Relaxed structures: F-43m ScAuSn(100) on Pm-3m BaSnO3(100)

4 cells of ScAuSn(100) on 5 of BaSnO3(100), with [01-1] along [012]; the film is strained by +1.1% and +1.1% in the plane and −1.0% along its normal. The learned potential PET-MAD placed the film on the substrate, for up to three pairs of terminations. DFT then relaxed up to 6 Å on each side of the interface, with the rest of the substrate held and the rest of the film rigid, and the same atoms of each slab alone.

The interface (28 Au, 25 Ba, 75 O, 28 Sc and 53 Sn atoms), relaxed in r2SCAN+rVV10:
209
Lattice="4.1233 8.2465 0 -8.2465 4.1233 0 0 0 56" pbc="T T F"
O -2.065 2.06 7.223
O -6.188 6.183 7.223
O -2.065 6.183 7.223
O 2.059 6.183 7.223
O -2.065 10.307 7.223
Ba -8.245 4.122 7.347
Ba -4.122 4.122 7.347
Ba 0.001 4.122 7.347
Ba -4.122 8.245 7.347
Ba 0.001 8.245 7.347
Sn -2.063 2.059 9.261
O 0 2.06 9.283
O -6.184 4.122 9.283
O -2.061 4.122 9.283
Sn -6.186 6.183 9.261
O -4.123 6.183 9.283
Sn -2.063 6.183 9.261
O 0 6.183 9.283
Sn 2.061 6.183 9.261
O -6.184 8.245 9.283
O -2.061 8.245 9.283
O 2.062 8.245 9.283
O -4.123 10.307 9.283
Sn -2.063 10.306 9.261
O 0 10.307 9.283
O -2.063 2.062 11.332
O -6.186 6.185 11.332
O -2.063 6.185 11.332
O 2.061 6.185 11.332
O -2.063 10.309 11.332
Ba -4.126 4.12 11.361
Ba -0.003 4.12 11.361
Ba -4.126 8.244 11.361
Ba -0.002 8.244 11.361
Ba 4.121 8.244 11.361
O -4.123 2.062 13.395
Sn -2.062 2.062 13.395
O 0 2.062 13.395
O -6.185 4.123 13.395
O -2.062 4.123 13.395
O 2.062 4.123 13.395
Sn -6.185 6.185 13.395
O -4.123 6.185 13.395
Sn -2.062 6.185 13.395
O 0 6.185 13.395
Sn 2.062 6.185 13.395
O -2.062 8.247 13.395
O 2.062 8.246 13.395
O -4.123 10.308 13.395
Sn -2.062 10.308 13.395
Ba 0 0 15.457
O -2.062 2.062 15.457
Ba -4.123 4.123 15.457
Ba 0 4.123 15.457
O -6.185 6.185 15.457
O -2.062 6.185 15.457
O 2.062 6.185 15.457
Ba -4.123 8.246 15.457
Ba 0 8.246 15.457
O -2.062 10.308 15.457
O -4.123 2.062 17.519
Sn -2.062 2.062 17.519
O 0 2.062 17.519
O -6.185 4.123 17.519
O -2.062 4.123 17.519
O 2.062 4.123 17.519
Sn -6.185 6.185 17.519
O -4.123 6.185 17.519
Sn -2.062 6.185 17.519
O 0 6.185 17.519
Sn 2.062 6.185 17.519
O -2.062 8.247 17.519
O 2.062 8.246 17.519
O -4.123 10.308 17.519
Sn -2.062 10.308 17.519
Ba 0 0 19.58
O -2.062 2.062 19.58
Ba -4.123 4.123 19.58
Ba 0 4.123 19.58
O -6.185 6.185 19.58
O -2.062 6.185 19.58
O 2.062 6.185 19.58
Ba -4.123 8.246 19.58
Ba 0 8.246 19.58
O -2.062 10.308 19.58
O 0.006 2.058 21.645
O -6.169 4.124 21.603
O -2.066 4.139 21.622
O 2.044 4.112 21.634
O -0.009 6.21 21.61
O -4.139 10.313 21.642
Sn -2.069 10.318 21.645
Sn -2.059 2.067 21.654
Sn -6.186 6.18 21.656
O -4.108 6.199 21.653
Sn -2.045 6.188 21.651
Sn 2.035 6.184 21.663
O 2.059 8.245 21.683
O -2.082 8.257 21.673
O -0.012 10.3 21.652
Ba -8.227 4.125 23.606
Ba -4.095 4.142 23.59
Ba -4.173 8.259 23.555
O -2.063 2.19 23.686
Ba -0.005 4.085 23.713
O 1.946 6.044 23.743
Ba -0.027 8.281 23.66
O -6.152 6.111 23.756
O -1.937 6.161 23.777
O -2.106 10.412 23.757
O 2.063 8.22 25.181
O 0.036 1.997 25.468
O -4.14 2.219 25.533
O -4.199 6.46 25.654
Sn -1.933 1.851 25.807
O -2.29 4.107 25.752
O -2.309 8.206 25.806
O -6.02 8.373 25.826
O -4.076 10.091 25.766
Sn -2.113 6.148 25.863
Sn -6.278 6.269 25.937
Sn 2.07 6.349 25.872
Sn -2.026 10.254 25.852
O -0.072 6.352 26.319
O -5.879 4.141 26.451
Sc -4.192 8.236 26.817
Sc -3.763 3.593 27.015
Sc 0.004 6.713 28.338
Sc -6.545 4.229 28.437
Au -2.429 1.474 28.469
Sn 3.07 7.209 28.583
Au -6.099 6.981 28.663
Sn -1.149 9.626 28.683
Sn -0.409 3.714 28.774
Sn -3.423 5.936 28.79
Au -4.262 3.569 30.085
Au -0.137 1.338 30.229
Au 1.809 5.368 30.177
Au -2.081 7.67 30.303
Sn -2.216 2.452 31.725
Sc 2.904 7.494 31.721
Sn -4.274 8.61 31.72
Sc 0.903 3.378 31.802
Sn -6.326 4.478 31.766
Sc -3.184 5.564 31.796
Sn -0.113 6.531 31.787
Sc -1.116 9.739 31.789
Au -1.156 4.48 33.369
Au -5.279 6.542 33.369
Au 0.905 8.603 33.369
Au -3.218 10.665 33.369
Sc -2.187 2.418 34.965
Sn 0.905 3.449 34.965
Sc -6.31 4.48 34.965
Sn -3.218 5.511 34.965
Sc -0.125 6.542 34.965
Sn 2.967 7.572 34.965
Sc -4.249 8.603 34.965
Sn -1.156 9.634 34.965
Au -0.125 1.388 36.562
Au -4.249 3.449 36.562
Au 1.936 5.511 36.562
Au -2.187 7.572 36.562
Sn -2.187 2.418 38.158
Sc 0.905 3.449 38.158
Sn -6.31 4.48 38.158
Sc -3.218 5.511 38.158
Sn -0.125 6.542 38.158
Sc 2.967 7.572 38.158
Sn -4.249 8.603 38.158
Sc -1.156 9.634 38.158
Au -1.156 4.48 39.755
Au -5.279 6.542 39.755
Au 0.905 8.603 39.755
Au -3.218 10.665 39.755
Sc -2.187 2.418 41.351
Sn 0.905 3.449 41.351
Sc -6.31 4.48 41.351
Sn -3.218 5.511 41.351
Sc -0.125 6.542 41.351
Sn 2.967 7.572 41.351
Sc -4.249 8.603 41.351
Sn -1.156 9.634 41.351
Au -0.125 1.388 42.948
Au -4.249 3.449 42.948
Au 1.936 5.511 42.948
Au -2.187 7.572 42.948
Sn -2.19 2.422 44.515
Sc 0.907 3.452 44.545
Sn -6.307 4.48 44.514
Sc -3.22 5.509 44.544
Sn -0.122 6.541 44.514
Sc 2.965 7.571 44.544
Sn -4.251 8.607 44.515
Sc -1.155 9.637 44.545
Au -1.156 4.481 46.113
Au -5.281 6.543 46.113
Au 0.904 8.605 46.113
Au -3.218 10.666 46.113
Sc -2.358 2.507 47.622
Sc -6.145 4.399 47.621
Sc 0.04 6.461 47.621
Sc -4.42 8.691 47.622
Sn 0.987 3.617 47.863
Sn -3.304 5.341 47.855
Sn 2.881 7.403 47.855
Sn -1.075 9.802 47.863
Au -0.132 1.381 48.787
Au -2.194 7.566 48.787

The strained slab of F-43m ScAuSn(100) alone (28 Au, 28 Sc and 28 Sn atoms), relaxed in r2SCAN+rVV10:
84
Lattice="4.1233 8.2465 0 -8.2465 4.1233 0 0 0 34.56" pbc="T T F"
Au -5.285 6.564 6.671
Au 0.899 8.626 6.671
Sn 0.738 3.552 7.607
Sn -3.062 5.453 7.606
Sn 3.122 7.514 7.606
Sn -1.324 9.738 7.607
Sc -2.094 2.639 7.796
Sc -6.415 4.306 7.796
Sc -0.23 6.366 7.796
Sc -4.157 8.823 7.796
Au -0.132 1.41 9.344
Au -4.255 3.472 9.344
Au 1.93 5.533 9.344
Au -2.193 7.595 9.344
Sn -2.194 2.439 10.92
Sc 0.898 3.472 10.893
Sn -6.316 4.503 10.92
Sc -3.224 5.533 10.893
Sn -0.132 6.565 10.92
Sc 2.961 7.595 10.893
Sn -4.256 8.624 10.92
Sc -1.163 9.657 10.893
Au -1.163 4.502 12.497
Au -5.286 6.564 12.497
Au 0.899 8.625 12.497
Au -3.225 10.687 12.497
Sc -2.194 2.44 14.093
Sn 0.899 3.471 14.093
Sc -6.317 4.502 14.093
Sn -3.225 5.533 14.093
Sc -0.132 6.564 14.093
Sn 2.96 7.595 14.093
Sc -4.256 8.625 14.093
Sn -1.163 9.656 14.093
Au -0.132 1.41 15.69
Au -4.256 3.471 15.69
Au 1.929 5.533 15.69
Au -2.194 7.594 15.69
Sn -2.194 2.44 17.286
Sc 0.899 3.471 17.286
Sn -6.317 4.502 17.286
Sc -3.225 5.533 17.286
Sn -0.132 6.564 17.286
Sc 2.96 7.595 17.286
Sn -4.256 8.625 17.286
Sc -1.163 9.656 17.286
Au -1.163 4.502 18.883
Au -5.286 6.564 18.883
Au 0.899 8.625 18.883
Au -3.225 10.687 18.883
Sc -2.194 2.44 20.479
Sn 0.899 3.471 20.479
Sc -6.317 4.502 20.479
Sn -3.225 5.533 20.479
Sc -0.132 6.564 20.479
Sn 2.96 7.595 20.479
Sc -4.256 8.625 20.479
Sn -1.163 9.656 20.479
Au -0.132 1.41 22.076
Au -4.256 3.471 22.076
Au 1.929 5.533 22.076
Au -2.194 7.594 22.076
Sn -2.197 2.444 23.643
Sn -6.314 4.502 23.643
Sn -0.129 6.564 23.643
Sn -4.258 8.629 23.643
Sc 0.9 3.474 23.673
Sc -3.227 5.531 23.672
Sc 2.958 7.593 23.672
Sc -1.162 9.659 23.673
Au -1.163 4.503 25.241
Au -5.288 6.565 25.241
Au 0.897 8.627 25.241
Au -3.225 10.688 25.241
Sc -6.152 4.421 26.749
Sc 0.033 6.483 26.749
Sc -2.365 2.529 26.75
Sc -4.427 8.714 26.75
Sn 0.98 3.639 26.992
Sn -3.311 5.363 26.983
Sn 2.874 7.425 26.983
Sn -1.082 9.824 26.992
Au -0.139 1.403 27.915
Au -2.2 7.588 27.915
